Relaxed structures: KNaC2

In KNaC2, one K atom in 8 was replaced by Rb, Sr or Cs. All runs used one cell of 32 atoms, in which the atoms and the lattice relaxed.

KNaC2 (Pnma), relaxed in r2SCAN:
{"group": "Pnma", "cell": {"a": 7.356, "b": 5.471, "c": 7.598}, "sites": [["C", "8d", 0.2155, 0.1352, 0.4112], ["K", "4c", 0.0033, 0.75, 0.1919], ["Na", "4c", 0.1407, 0.75, 0.5987]]}

KNaC2 (Pnma), relaxed in PBEsol:
{"group": "Pnma", "cell": {"a": 7.296, "b": 5.438, "c": 7.591}, "sites": [["C", "8d", 0.2165, 0.1339, 0.41], ["K", "4c", 0.0054, 0.75, 0.1905], ["Na", "4c", 0.1413, 0.75, 0.5975]]}

KNaC2 (Pnma), relaxed in r2SCAN+D4:
{"group": "Pnma", "cell": {"a": 7.33, "b": 5.461, "c": 7.569}, "sites": [["C", "8d", 0.2156, 0.135, 0.4115], ["K", "4c", 0.0028, 0.75, 0.1922], ["Na", "4c", 0.1409, 0.75, 0.5991]]}

Rb substituting for K in KNaC2 (Pnma), 1 in 8, relaxed in r2SCAN:
32
Lattice="-7.4079 5.4835 -0.0015 7.4079 5.4835 0.0015 -0.0016 5.4835 -7.6119" pbc="T T T"
C 2.111 7.483 -6.911
C -5.297 11.71 -6.912
C 2.12 11.71 -6.94
Na -2.669 12.338 -6.868
Na 4.763 12.338 -6.853
C 2.12 12.966 -6.94
K -0.022 9.601 -6.149
K -0.022 15.075 -6.149
K -3.732 9.59 -5.268
K 3.676 9.602 -5.266
Na 0.987 6.854 -4.559
Na 1.067 12.338 -4.56
C -1.618 6.226 -4.481
C -1.618 7.483 -4.481
C -1.548 11.71 -4.524
C -1.548 12.966 -4.524
C 1.611 3.467 -3.114
Na -1.043 4.114 -3.059
C 1.527 4.72 -3.149
C 1.527 8.989 -3.149
Na -1.043 9.595 -3.059
C 1.611 10.242 -3.114
Rb 3.701 6.854 -2.364
K -3.673 6.854 -2.349
K 0.047 1.371 -1.448
K 0.007 6.854 -1.449
Na -4.746 4.132 -0.745
Na 2.662 4.093 -0.744
C -2.122 4.752 -0.688
C -2.122 8.957 -0.688
C -2.074 3.497 -0.645
C 5.334 4.728 -0.643

Rb substituting for K in KNaC2 (Pnma), 1 in 8, relaxed in PBEsol:
32
Lattice="-7.3422 5.4486 -0.0034 7.3422 5.4486 0.0034 -0.0035 5.4486 -7.6028" pbc="T T T"
C 2.082 7.442 -6.894
C -5.26 11.628 -6.897
C 2.093 11.628 -6.926
Na -2.644 12.259 -6.87
Na 4.724 12.259 -6.851
C 2.093 12.891 -6.926
K -0.039 9.539 -6.152
K -0.039 14.979 -6.152
K -3.715 9.529 -5.253
K 3.627 9.541 -5.249
C -1.61 6.179 -4.485
Na 0.985 6.811 -4.543
C -1.61 7.442 -4.485
C -1.546 11.628 -4.526
Na 1.06 12.259 -4.546
C -1.546 12.891 -4.526
C 1.602 3.439 -3.103
Na -1.039 4.087 -3.064
C 1.524 4.699 -3.134
C 1.524 8.922 -3.134
Na -1.039 9.535 -3.064
C 1.602 10.182 -3.103
K -3.627 6.811 -2.359
Rb 3.685 6.811 -2.363
K 0.062 1.362 -1.434
K 0.021 6.811 -1.438
C -2.05 3.467 -0.653
Na -4.709 4.106 -0.737
Na 2.633 4.067 -0.734
C -2.096 4.728 -0.697
C -2.096 8.893 -0.697
C 5.293 4.706 -0.65

Rb substituting for K in KNaC2 (Pnma), 1 in 8, relaxed in r2SCAN+D4:
32
Lattice="-7.3833 5.4721 -0.0011 7.3833 5.4721 0.0011 -0.0011 5.4721 -7.581" pbc="T T T"
C 2.105 7.468 -6.884
C -5.278 11.684 -6.885
C 2.113 11.684 -6.913
C 2.113 12.94 -6.913
Na -2.659 12.312 -6.838
Na 4.747 12.312 -6.824
K -0.017 9.581 -6.123
K -0.017 15.044 -6.123
K -3.715 9.571 -5.246
K 3.668 9.582 -5.245
C -1.612 6.212 -4.461
Na 0.984 6.84 -4.542
C -1.612 7.468 -4.461
C -1.541 11.684 -4.504
Na 1.066 12.312 -4.543
C -1.541 12.94 -4.504
C 1.606 3.459 -3.103
C 1.521 4.711 -3.138
C 1.521 8.969 -3.138
C 1.606 10.222 -3.103
Na -1.041 4.105 -3.045
Na -1.041 9.575 -3.045
Rb 3.687 6.84 -2.356
K -3.665 6.84 -2.337
K 0.043 1.368 -1.443
K 0.003 6.84 -1.444
Na -4.731 4.123 -0.744
Na 2.652 4.085 -0.743
C -2.115 4.743 -0.683
C -2.115 8.937 -0.683
C -2.068 3.489 -0.64
C 5.316 4.719 -0.639

Sr substituting for K in KNaC2 (Pnma), 1 in 8, spin-polarized, relaxed in r2SCAN:
32
Lattice="-7.2713 5.4328 0.0029 7.2713 5.4328 -0.0029 0.0032 5.4328 -7.6292" pbc="T T T"
C 2.055 7.419 -6.974
C -5.217 11.596 -6.971
C 2.064 11.593 -6.973
C 2.064 12.855 -6.973
Na -2.565 12.224 -6.82
Na 4.641 12.224 -6.811
K -0.035 9.512 -6.174
K -0.035 14.935 -6.174
K -3.638 9.502 -5.302
K 3.633 9.513 -5.304
Na 1.077 6.791 -4.604
Na 0.925 12.224 -4.598
C -1.521 6.163 -4.483
C -1.521 7.419 -4.483
C 5.579 7.432 -4.398
C -1.693 11.583 -4.395
C 1.553 3.535 -3.161
C 1.553 10.047 -3.161
Na -1.036 4.06 -3.079
C 1.779 4.772 -3.08
C 1.779 8.81 -3.08
Na -1.036 9.522 -3.079
K -3.608 6.791 -2.355
Sr 3.737 6.791 -2.334
K 0.04 1.358 -1.502
K 0.027 6.791 -1.469
C -2.177 3.384 -0.806
C 5.094 4.765 -0.809
Na -4.694 4.098 -0.713
Na 2.577 4.052 -0.716
C -2.042 4.627 -0.644
C -2.042 8.955 -0.644

Sr substituting for K in KNaC2 (Pnma), 1 in 8, spin-polarized, relaxed in PBEsol:
32
Lattice="-7.2054 5.3946 0.0004 7.2054 5.3946 -0.0004 0.0005 5.3946 -7.6292" pbc="T T T"
C 2.02 7.374 -6.963
C -5.186 11.507 -6.962
C 2.039 11.503 -6.962
C 2.039 12.772 -6.962
Na -2.547 12.138 -6.839
Na 4.605 12.138 -6.82
K -0.053 9.449 -6.185
K -0.053 14.827 -6.185
K -3.629 9.434 -5.293
K 3.576 9.447 -5.294
Na 1.073 6.743 -4.593
Na 0.942 12.138 -4.582
C -1.515 6.112 -4.495
C -1.515 7.374 -4.495
C 5.517 7.384 -4.402
C -1.689 11.497 -4.402
C 1.549 3.504 -3.156
C 1.549 9.983 -3.156
Na -1.024 4.039 -3.086
C 1.781 4.747 -3.063
C 1.781 8.74 -3.063
Na -1.024 9.447 -3.086
K -3.559 6.743 -2.37
Sr 3.698 6.743 -2.323
K 0.05 1.349 -1.494
K 0.045 6.743 -1.453
C -2.16 3.352 -0.837
C 5.045 4.74 -0.837
Na 2.545 4.019 -0.706
Na -4.66 4.073 -0.706
C -2.014 4.598 -0.648
C -2.014 8.889 -0.648

Sr substituting for K in KNaC2 (Pnma), 1 in 8, spin-polarized, relaxed in r2SCAN+D4:
32
Lattice="-7.243 5.4235 0.0027 7.243 5.4235 -0.0027 0.003 5.4235 -7.5998" pbc="T T T"
C 2.056 11.572 -6.951
C 2.056 12.834 -6.951
C 2.046 7.407 -6.948
C -5.197 11.575 -6.946
Na -2.554 12.203 -6.794
Na 4.626 12.203 -6.781
K -0.032 9.497 -6.147
K -0.032 14.909 -6.147
K -3.62 9.485 -5.284
K 3.623 9.497 -5.287
Na 1.073 6.779 -4.588
Na 0.923 12.203 -4.583
C -1.516 6.152 -4.463
C -1.516 7.407 -4.463
C 5.557 7.42 -4.379
C -1.686 11.562 -4.376
C 1.55 3.526 -3.152
C 1.55 10.033 -3.152
Na -1.031 4.055 -3.064
C 1.769 4.764 -3.072
C 1.769 8.795 -3.072
Na -1.031 9.504 -3.064
K -3.599 6.779 -2.345
Sr 3.718 6.779 -2.321
K 0.037 1.356 -1.498
K 0.021 6.779 -1.466
C -2.166 3.378 -0.798
C 5.077 4.757 -0.801
Na 2.565 4.043 -0.715
Na -4.678 4.092 -0.713
C -2.033 4.621 -0.64
C -2.033 8.937 -0.64

Cs substituting for K in KNaC2 (Pnma), 1 in 8, relaxed in r2SCAN:
32
Lattice="-7.4937 5.487 0.0035 7.4937 5.487 -0.0035 0.0036 5.487 -7.6349" pbc="T T T"
C 2.167 11.717 -6.953
C 2.167 12.974 -6.953
C 2.153 7.487 -6.886
C -5.341 11.717 -6.883
Na -2.7 12.346 -6.899
Na 4.837 12.346 -6.883
K -0.012 9.609 -6.171
K -0.012 15.082 -6.171
K -3.778 9.583 -5.273
K 3.715 9.622 -5.276
Na 0.923 6.859 -4.569
C -1.486 11.718 -4.601
Na 1.116 12.346 -4.569
C -1.486 12.974 -4.601
C -1.665 6.23 -4.499
C -1.665 7.487 -4.499
C 1.451 4.691 -3.176
C 1.451 9.026 -3.176
C 1.656 3.454 -3.095
Na -1.06 4.118 -3.079
Na -1.06 9.6 -3.079
C 1.656 10.263 -3.095
Cs 3.72 6.859 -2.454
K -3.703 6.859 -2.362
K 0.083 1.372 -1.428
K -0.009 6.859 -1.424
Na 2.697 4.074 -0.728
Na -4.797 4.157 -0.725
C -2.168 4.761 -0.706
C -2.168 8.956 -0.706
C -2.06 3.513 -0.619
C 5.433 4.718 -0.623

Cs substituting for K in KNaC2 (Pnma), 1 in 8, relaxed in PBEsol:
32
Lattice="-7.4151 5.4513 -0.0004 7.4151 5.4513 0.0004 -0.0004 5.4513 -7.6324" pbc="T T T"
C 2.115 7.446 -6.88
C -5.3 11.634 -6.88
C 2.132 11.634 -6.946
Na -2.674 12.265 -6.908
Na 4.79 12.265 -6.882
C 2.132 12.897 -6.946
K -0.033 9.547 -6.177
K -0.033 14.984 -6.177
K -3.758 9.52 -5.267
K 3.657 9.559 -5.267
Na 0.927 6.814 -4.556
C -1.492 11.634 -4.605
Na 1.103 12.265 -4.559
C -1.492 12.897 -4.605
C -1.654 6.182 -4.507
C -1.654 7.446 -4.507
C 1.457 4.675 -3.162
C 1.457 8.953 -3.162
C 1.64 3.427 -3.087
Na -1.054 4.09 -3.087
Na -1.054 9.538 -3.087
C 1.64 10.201 -3.087
K -3.65 6.814 -2.375
Cs 3.703 6.814 -2.436
K 0.096 1.363 -1.416
K 0.008 6.814 -1.42
Na 2.662 4.048 -0.72
Na -4.753 4.129 -0.72
C -2.136 4.738 -0.718
C -2.136 8.891 -0.718
C -2.034 3.482 -0.627
C 5.382 4.695 -0.627

Cs substituting for K in KNaC2 (Pnma), 1 in 8, relaxed in r2SCAN+D4:
32
Lattice="-7.4707 5.476 0.0047 7.4707 5.476 -0.0047 0.0048 5.476 -7.6024" pbc="T T T"
C 2.148 7.473 -6.857
C -5.322 11.693 -6.853
C 2.162 11.693 -6.924
Na -2.689 12.321 -6.868
Na 4.823 12.321 -6.853
C 2.162 12.949 -6.924
K -0.007 9.589 -6.144
K -0.007 15.053 -6.144
K 3.709 9.602 -5.254
K -3.762 9.564 -5.249
Na 0.921 6.845 -4.551
C -1.478 11.693 -4.582
Na 1.116 12.321 -4.551
C -1.478 12.949 -4.582
C -1.659 6.217 -4.478
C -1.659 7.473 -4.478
C 1.446 4.682 -3.162
C 1.446 9.008 -3.162
C 1.651 3.446 -3.083
Na -1.058 4.109 -3.064
Na -1.058 9.581 -3.064
C 1.651 10.244 -3.083
Cs 3.706 6.845 -2.448
K -3.695 6.845 -2.35
K 0.079 1.369 -1.423
K -0.012 6.845 -1.419
Na -4.782 4.147 -0.723
Na 2.688 4.067 -0.728
C -2.162 4.753 -0.701
C -2.162 8.937 -0.701
C -2.055 3.504 -0.615
C 5.416 4.71 -0.62
